Relaxed point defects in Hf5BSb3 (P63/mcm)

Each is one defect in a periodic cell, named by the atoms that it adds and removes. Nearby atoms may have rearranged, and its site needn't be the most stable one. Unless it was free, the lattice is the bulk crystal's, which may come from another functional.

One interstitial O atom (B2Hf10OSb6), relaxed in r2SCAN with the lattice free:
19
Lattice="0.0819 -0.142 -5.8601 -4.2105 -7.3433 -0.1212 -8.4647 0.0254 0.1213" pbc="T T T"
Hf -5.18 -5.711 -4.505
Sb -2.507 -4.485 -4.533
Hf -0.944 -1.625 -4.482
Hf -10.702 -7.359 -4.388
Sb -6.777 -2.967 -4.417
Sb -7.659 -7.25 -4.188
B -4.192 -7.339 -3.064
Hf -8.428 -4.872 -2.942
Hf -4.281 -2.478 -2.942
Sb -10.103 -3.017 -1.696
Hf -3.254 -5.623 -1.618
Hf -6.084 -7.357 -1.524
Sb -9.342 -7.282 -1.473
Sb -5.953 -4.394 -1.468
Hf -7.53 -1.64 -1.38
B -4.201 -7.249 -0.134
Hf -8.505 -4.822 -0.012
Hf -4.306 -2.398 -0.012
O -2.556 -1.387 -0.012
